Relaxed crystal structures

Cr4O5(OH)3 (Pm), relaxed in r2SCAN+U:
{"group": "Pm", "cell": {"a": 6.391, "b": 2.964, "c": 6.5, "beta": 96.4}, "sites": [["Cr", "1a", 0, 0, 0], ["Cr", "1a", 0.4854, 0, 0.5071], ["Cr", "1b", 0.4904, 0.5, -0.0148], ["Cr", "1b", 0.006, 0.5, 0.4924], ["O", "1a", 0.293, 0, 0.9552], ["O", "1a", 0.6948, 0, 0.0405], ["O", "1b", 0.0455, 0.5, 0.1957], ["O", "1b", 0.9385, 0.5, 0.7888], ["O", "1a", 0.7892, 0, 0.4346], ["O", "1a", 0.1941, 0, 0.5409], ["O", "1b", 0.5475, 0.5, 0.699], ["O", "1b", 0.4373, 0.5, 0.2948], ["H", "1a", 0.7529, 0, 0.2771], ["H", "1b", 0.7766, 0.5, 0.7563], ["H", "1b", 0.2771, 0.5, 0.2558]]}

Cr4O5(OH)3 (Pm), relaxed in r2SCAN+U:
{"group": "Pm", "cell": {"a": 4.301, "b": 5.943, "c": 4.792, "beta": 91.44}, "sites": [["Cr", "1a", 0.2497, 0, -0.0133], ["Cr", "1b", 0.255, 0.5, 0], ["Cr", "2c", 0.7279, 0.2428, 0.5011], ["O", "1a", 0.4974, 0, 0.3275], ["O", "1a", 0.9709, 0, 0.6668], ["O", "1b", 0.4878, 0.5, 0.3512], ["O", "1b", 0.0003, 0.5, 0.6433], ["O", "2c", 0.4931, 0.2504, 0.8464], ["O", "2c", 0.9837, 0.2502, 0.1461], ["H", "1b", 0.1905, 0.5, 0.5186], ["H", "2c", 0.7882, 0.2497, 0.0186]]}

Cr4O5(OH)3 (Cm), relaxed in r2SCAN+U:
{"group": "Cm", "cell": {"a": 9.596, "b": 5.931, "c": 4.298, "beta": 91.01}, "sites": [["Cr", "2a", 0, 0, 0.257], ["Cr", "2a", 0.4876, 0, 0.2465], ["Cr", "4b", 0.2473, 0.2447, 0.729], ["O", "2a", 0.1695, 0, 0.493], ["O", "2a", 0.3259, 0, 0.9739], ["O", "2a", 0.668, 0, 0.486], ["O", "2a", 0.8192, 0, 0.0031], ["O", "4b", 0.4211, 0.252, 0.4961], ["O", "4b", 0.0692, 0.2502, 0.9815], ["H", "2a", 0.7554, 0, 0.1924], ["H", "4b", 0.0057, 0.2499, 0.7851]]}

CrO(OH) (Pna21), relaxed in r2SCAN+U:
{"group": "Pna2_1", "cell": {"a": 5.121, "b": 5.695, "c": 4.298}, "sites": [["Cr", "4a", 0.2399, 0.8849, 0.005], ["O", "4a", 0.4321, 0.1422, 0.2366], ["O", "4a", 0.578, 0.3592, 0.7549], ["H", "4a", 0.4922, 0.2332, 0.039]]}

Cr4O5(OH)3 (Cm), relaxed in r2SCAN+U:
{"group": "Cm", "cell": {"a": 8.625, "b": 5.926, "c": 4.799, "beta": 91.4}, "sites": [["Cr", "2a", -0.0042, 0, -0.003], ["Cr", "2a", 0.5, 0, 0.003], ["Cr", "4b", 0.2531, 0.2528, 0.4795], ["O", "2a", 0.1367, 0, 0.3225], ["O", "2a", 0.8665, 0, 0.6555], ["O", "2a", 0.6244, 0, 0.3426], ["O", "2a", 0.3856, 0, 0.6347], ["O", "4b", 0.8755, 0.2488, 0.1416], ["O", "4b", 0.1305, 0.2475, 0.8414], ["H", "2a", 0.4829, 0, 0.514], ["H", "4b", 0.2284, 0.2481, 0.9667]]}

Cr4O5(OH)3 (Pm), relaxed in PBE+U:
{"group": "Pm", "cell": {"a": 4.33, "b": 6.019, "c": 4.848, "beta": 91.34}, "sites": [["Cr", "1a", 0.2497, 0, -0.0133], ["Cr", "1b", 0.255, 0.5, -0.002], ["Cr", "2c", 0.7297, 0.2433, 0.4993], ["O", "1a", 0.498, 0, 0.3288], ["O", "1a", 0.9733, 0, 0.663], ["O", "1b", 0.4862, 0.5, 0.3517], ["O", "1b", 0.0027, 0.5, 0.64], ["O", "2c", 0.4969, 0.2506, 0.8476], ["O", "2c", 0.9834, 0.2502, 0.1429], ["H", "1b", 0.1955, 0.5, 0.5149], ["H", "2c", 0.7853, 0.2499, 0.015]]}

Cr2O3F (Pmc21), relaxed in PBE+U:
{"group": "Pmc2_1", "cell": {"a": 2.994, "b": 4.711, "c": 9.499}, "sites": [["Cr", "2a", 0, 0.7388, 0.862], ["Cr", "2b", 0.5, 0.7552, 0.1489], ["F", "2a", 0, 0.983, 0.0461], ["O", "2a", 0, 0.5584, 0.2228], ["O", "2b", 0.5, 0.5811, 0.9701], ["O", "2b", 0.5, 0.95, 0.7795]]}
